Relaxed surfaces of Ag2ZrTeO6 (R-3)

Miller indices refer to the conventional cell with roughly a = 5.6 Å, c = 14.0 Å. A slab's termination, or an adsorbate's site, needn't be the most stable one. Unless it was free, the lattice is the bulk crystal's, which may come from another functional.

A (11-23) slab (16 Ag, 48 O, 8 Te and 8 Zr atoms), relaxed in r2SCAN:
80
Lattice="9.6184 0 0 -3.2061 10.7555 0 0 0 24.5115" pbc="T T F"
Te 6.499 4.899 7.69
O 8.446 1.722 8.114
O 6.577 6.745 8.083
Ag 3.296 3.652 8.2
Ag 1.633 9.28 8.194
O 4.302 1.388 8.35
Ag 6.425 1.271 8.42
O 8.182 4.534 8.375
O 2.982 6.92 8.392
O 6.372 9.22 8.439
Ag 4.747 8.023 8.569
O 1.354 4.714 8.815
Zr 0.033 2.961 8.857
O 0.231 7.203 8.9
Zr -1.564 8.301 8.949
O -0.479 9.994 8.93
O 1.715 1.791 8.976
O 5.356 4.395 9.055
O 3.664 9.666 9.054
Te 3.217 0.918 9.828
Te 1.747 6.342 9.753
Ag 9.353 0.091 9.911
Ag 8.016 5.337 10.575
O 4.679 0.007 10.735
O 3.696 2.571 10.749
O 3.152 5.418 10.725
O -0.412 2.826 10.785
O 2.113 7.929 10.803
O -1.977 8.079 10.837
Zr 4.799 4.285 11.217
Zr 3.245 9.671 11.159
O 2.046 0.444 11.291
O 6.557 3.186 11.349
O 0.541 5.822 11.27
O 7.576 0.677 11.379
O 4.972 8.545 11.383
O 5.972 6.029 11.45
Ag 1.68 3.368 11.71
Ag 0.097 8.739 11.736
Te 8.02 2.33 12.219
Te 6.408 7.705 12.293
Ag 4.712 1.296 12.776
Ag 3.129 6.667 12.801
O -0.163 1.49 13.128
O -1.163 4.006 13.061
O -2.767 9.358 13.133
O 4.268 4.213 13.242
O -1.747 6.849 13.163
O 2.764 9.591 13.22
Zr 0.01 5.75 13.294
Zr 1.565 0.364 13.353
O 6.787 1.956 13.675
O 2.696 2.106 13.708
O 5.221 7.209 13.727
O 1.658 4.617 13.787
O 1.113 7.464 13.763
O 0.131 10.028 13.777
Ag 6.412 4.698 13.937
Ag 5.074 9.944 14.601
Te 1.592 9.118 14.684
Te 3.062 3.693 14.759
O 1.145 0.369 15.458
O -0.547 5.64 15.456
O 3.094 8.244 15.536
O 5.288 0.041 15.581
Zr 6.373 1.734 15.562
O 4.579 2.832 15.612
O 3.455 5.321 15.697
Zr 4.776 7.075 15.654
Ag 0.062 2.012 15.943
O 8.055 0.815 16.072
O 1.828 3.115 16.12
O 6.246 5.501 16.136
Ag -1.616 8.764 16.091
O 0.507 8.647 16.162
Ag 3.176 0.755 16.317
Ag 1.513 6.383 16.311
O 7.851 3.29 16.429
O 5.982 8.313 16.398
Te 7.929 5.136 16.821

A (11-23) slab with H2O added as an adsorbate (16 Ag, 2 H, 49 O, 8 Te and 8 Zr atoms), relaxed in r2SCAN with the first 51 atoms held:
83
Lattice="9.6184 0 0 -3.2061 10.7555 0 0 0 24.5115" pbc="T T F"
Te 6.499 4.899 6.44
O 6.577 6.745 6.833
O 8.446 1.722 6.864
Ag 1.633 9.28 6.944
Ag 3.296 3.652 6.95
O 4.302 1.388 7.1
O 8.182 4.534 7.125
O 2.982 6.92 7.142
Ag 6.425 1.271 7.17
O 6.372 9.22 7.189
Ag 4.747 8.023 7.319
Zr 0.033 2.961 7.607
O 1.354 4.714 7.565
O 0.231 7.203 7.65
O 1.715 1.791 7.726
Zr -1.564 8.301 7.699
O -0.479 9.994 7.68
O 5.356 4.395 7.805
O 3.664 9.666 7.804
Te 1.747 6.342 8.503
Te 3.217 0.918 8.578
Ag 9.353 0.091 8.661
Ag 8.016 5.337 9.325
O 4.679 0.007 9.485
O 3.696 2.571 9.499
O -0.412 2.826 9.535
O 3.152 5.418 9.475
O 2.113 7.929 9.553
O -1.977 8.079 9.587
Zr 3.245 9.671 9.909
O 2.046 0.444 10.041
Zr 4.799 4.285 9.967
O 0.541 5.822 10.02
O 7.576 0.677 10.129
O 6.557 3.186 10.099
O 4.972 8.545 10.133
O 5.972 6.029 10.2
Ag 1.68 3.368 10.46
Ag 0.097 8.739 10.486
Te 8.02 2.33 10.969
Te 6.408 7.705 11.043
Ag 4.712 1.296 11.526
Ag 3.129 6.667 11.551
O -1.163 4.006 11.811
O -0.163 1.49 11.878
O -1.747 6.849 11.913
O -2.767 9.358 11.883
O 4.268 4.213 11.992
Zr 0.01 5.75 12.044
O 2.764 9.591 11.97
Zr 1.565 0.364 12.103
O 6.804 1.959 12.448
O 2.693 2.111 12.455
O 1.66 4.624 12.533
O 5.224 7.218 12.481
O 1.119 7.462 12.518
O 0.124 10.018 12.528
Ag 6.413 4.68 12.683
Ag 5.042 9.955 13.28
Te 1.591 9.115 13.432
Te 3.06 3.7 13.5
O 1.162 0.377 14.204
O -0.536 5.67 14.205
O 5.286 0.039 14.31
O 4.575 2.834 14.347
O 3.102 8.254 14.293
Zr 6.354 1.75 14.365
O 3.461 5.322 14.447
Zr 4.783 7.074 14.409
Ag 0.075 2.013 14.658
O 8.095 0.796 14.794
O 1.825 3.127 14.862
O 6.256 5.483 14.874
Ag -1.62 8.741 14.857
O 0.514 8.654 14.922
Ag 3.184 0.769 15.041
O 7.902 3.294 15.131
Ag 1.523 6.383 15.066
O 5.977 8.29 15.201
Te 7.942 5.134 15.56
H 7.2 0.804 16.561
O 6.315 1.19 16.72
H 5.735 0.424 16.813

A (11-23) slab with NH3 added as an adsorbate (16 Ag, 3 H, 1 N, 48 O, 8 Te and 8 Zr atoms), relaxed in r2SCAN with the first 51 atoms held:
84
Lattice="9.6184 0 0 -3.2061 10.7555 0 0 0 24.5115" pbc="T T F"
Te 6.499 4.899 6.44
O 6.577 6.745 6.833
O 8.446 1.722 6.864
Ag 1.633 9.28 6.944
Ag 3.296 3.652 6.95
O 4.302 1.388 7.1
O 8.182 4.534 7.125
O 2.982 6.92 7.142
Ag 6.425 1.271 7.17
O 6.372 9.22 7.189
Ag 4.747 8.023 7.319
Zr 0.033 2.961 7.607
O 1.354 4.714 7.565
O 0.231 7.203 7.65
O 1.715 1.791 7.726
Zr -1.564 8.301 7.699
O -0.479 9.994 7.68
O 5.356 4.395 7.805
O 3.664 9.666 7.804
Te 1.747 6.342 8.503
Te 3.217 0.918 8.578
Ag 9.353 0.091 8.661
Ag 8.016 5.337 9.325
O 4.679 0.007 9.485
O 3.696 2.571 9.499
O -0.412 2.826 9.535
O 3.152 5.418 9.475
O 2.113 7.929 9.553
O -1.977 8.079 9.587
Zr 3.245 9.671 9.909
O 2.046 0.444 10.041
Zr 4.799 4.285 9.967
O 0.541 5.822 10.02
O 7.576 0.677 10.129
O 6.557 3.186 10.099
O 4.972 8.545 10.133
O 5.972 6.029 10.2
Ag 1.68 3.368 10.46
Ag 0.097 8.739 10.486
Te 8.02 2.33 10.969
Te 6.408 7.705 11.043
Ag 4.712 1.296 11.526
Ag 3.129 6.667 11.551
O -1.163 4.006 11.811
O -0.163 1.49 11.878
O -1.747 6.849 11.913
O -2.767 9.358 11.883
O 4.268 4.213 11.992
Zr 0.01 5.75 12.044
O 2.764 9.591 11.97
Zr 1.565 0.364 12.103
O 6.805 1.972 12.448
O 2.685 2.112 12.448
O 1.663 4.628 12.54
O 5.228 7.214 12.482
O 1.121 7.461 12.511
O 0.127 10.019 12.543
Ag 6.413 4.66 12.687
Ag 5.072 9.941 13.324
Te 1.6 9.106 13.432
Te 3.06 3.693 13.5
O 1.153 0.392 14.203
O -0.53 5.675 14.193
O 5.299 0.02 14.329
O 4.56 2.819 14.341
O 3.117 8.244 14.281
Zr 6.368 1.719 14.383
Zr 4.786 7.053 14.406
O 3.464 5.309 14.466
Ag 0.071 2.015 14.677
O 8.09 0.804 14.805
O 1.821 3.126 14.868
O 6.252 5.444 14.882
O 0.529 8.629 14.924
Ag -1.608 8.694 14.873
Ag 3.185 0.743 15.006
Ag 1.533 6.38 15.063
O 7.944 3.304 15.191
O 5.991 8.242 15.223
Te 7.956 5.159 15.557
N 5.955 1.628 16.78
H 5.657 0.685 17.006
H 5.249 2.275 17.115
H 6.822 1.802 17.274

A (11-23) slab with H2O added as an adsorbate (16 Ag, 2 H, 49 O, 8 Te and 8 Zr atoms), relaxed in HSE06+D4 with the first 51 atoms held:
83
Lattice="9.6184 0 0 -3.2061 10.7555 0 0 0 24.5115" pbc="T T F"
Te 6.499 4.899 6.44
O 6.577 6.745 6.833
O 8.446 1.722 6.864
Ag 1.633 9.28 6.944
Ag 3.296 3.652 6.95
O 4.302 1.388 7.1
O 8.182 4.534 7.125
O 2.982 6.92 7.142
Ag 6.425 1.271 7.17
O 6.372 9.22 7.189
Ag 4.747 8.023 7.319
Zr 0.033 2.961 7.607
O 1.354 4.714 7.565
O 0.231 7.203 7.65
O 1.715 1.791 7.726
Zr -1.564 8.301 7.699
O -0.479 9.994 7.68
O 5.356 4.395 7.805
O 3.664 9.666 7.804
Te 1.747 6.342 8.503
Te 3.217 0.918 8.578
Ag 9.353 0.091 8.661
Ag 8.016 5.337 9.325
O 4.679 0.007 9.485
O 3.696 2.571 9.499
O -0.412 2.826 9.535
O 3.152 5.418 9.475
O 2.113 7.929 9.553
O -1.977 8.079 9.587
Zr 3.245 9.671 9.909
O 2.046 0.444 10.041
Zr 4.799 4.285 9.967
O 0.541 5.822 10.02
O 7.576 0.677 10.129
O 6.557 3.186 10.099
O 4.972 8.545 10.133
O 5.972 6.029 10.2
Ag 1.68 3.368 10.46
Ag 0.097 8.739 10.486
Te 8.02 2.33 10.969
Te 6.408 7.705 11.043
Ag 4.712 1.296 11.526
Ag 3.129 6.667 11.551
O -1.163 4.006 11.811
O -0.163 1.49 11.878
O -1.747 6.849 11.913
O -2.767 9.358 11.883
O 4.268 4.213 11.992
Zr 0.01 5.75 12.044
O 2.764 9.591 11.97
Zr 1.565 0.364 12.103
O 6.81 1.958 12.438
O 2.683 2.122 12.42
O 1.667 4.643 12.512
O 5.233 7.221 12.469
O 1.093 7.473 12.492
O 0.128 10.039 12.537
Ag 6.415 4.689 12.61
Ag 5.026 9.944 13.252
Te 1.588 9.107 13.408
Te 3.046 3.691 13.465
O 1.152 0.473 14.16
O -0.529 5.666 14.17
O 3.093 8.215 14.236
O 5.32 0.023 14.278
Zr 6.327 1.741 14.326
O 4.547 2.794 14.306
O 3.46 5.281 14.434
Zr 4.766 7.029 14.378
Ag 0.055 2.028 14.611
O 8.118 0.829 14.755
O 1.778 3.138 14.796
O 6.251 5.421 14.801
Ag -1.636 8.612 14.857
O 0.522 8.667 14.889
Ag 3.183 0.738 15.032
O 7.941 3.284 15.065
Ag 1.529 6.385 15.068
O 5.949 8.173 15.234
Te 7.93 5.117 15.488
H 7.274 0.826 16.428
O 6.389 1.184 16.658
H 5.836 0.41 16.806
